Relaxed surfaces of BeTe (F-43m)

Miller indices refer to the conventional cell with roughly a = 5.6 Å. A slab's termination, or an adsorbate's site, needn't be the most stable one. Unless it was free, the lattice is the bulk crystal's, which may come from another functional.

A (110) slab with H2O added as an adsorbate (Be10H2OTe10), relaxed in r2SCAN+rVV10 with the first 12 atoms held:
23
Lattice="3.9862 5.6374 0 -3.9862 5.6374 0 0 0 22.2325" pbc="T T F"
Te -1.993 7.055 5.725
Te 1.993 7.055 5.725
Be 0 0.295 6.344
Be 0 5.932 6.344
Be -1.993 8.345 7.814
Be 1.993 8.345 7.814
Te 0 4.122 7.875
Te 0 9.759 7.875
Be 0 5.545 9.866
Te -1.993 6.968 9.866
Te 1.993 6.968 9.866
Be 0 11.182 9.866
Te 0 9.783 11.833
Te 0 4.125 11.876
Be -1.981 8.34 11.908
Be 1.981 8.339 11.908
Be 0 5.947 13.413
Be 0.001 11.216 13.834
Te -2.001 7.048 14.012
Te 2.001 7.047 14.013
H -0.769 9.478 15.046
H 0.772 9.476 15.042
O 0.002 10.08 15.073
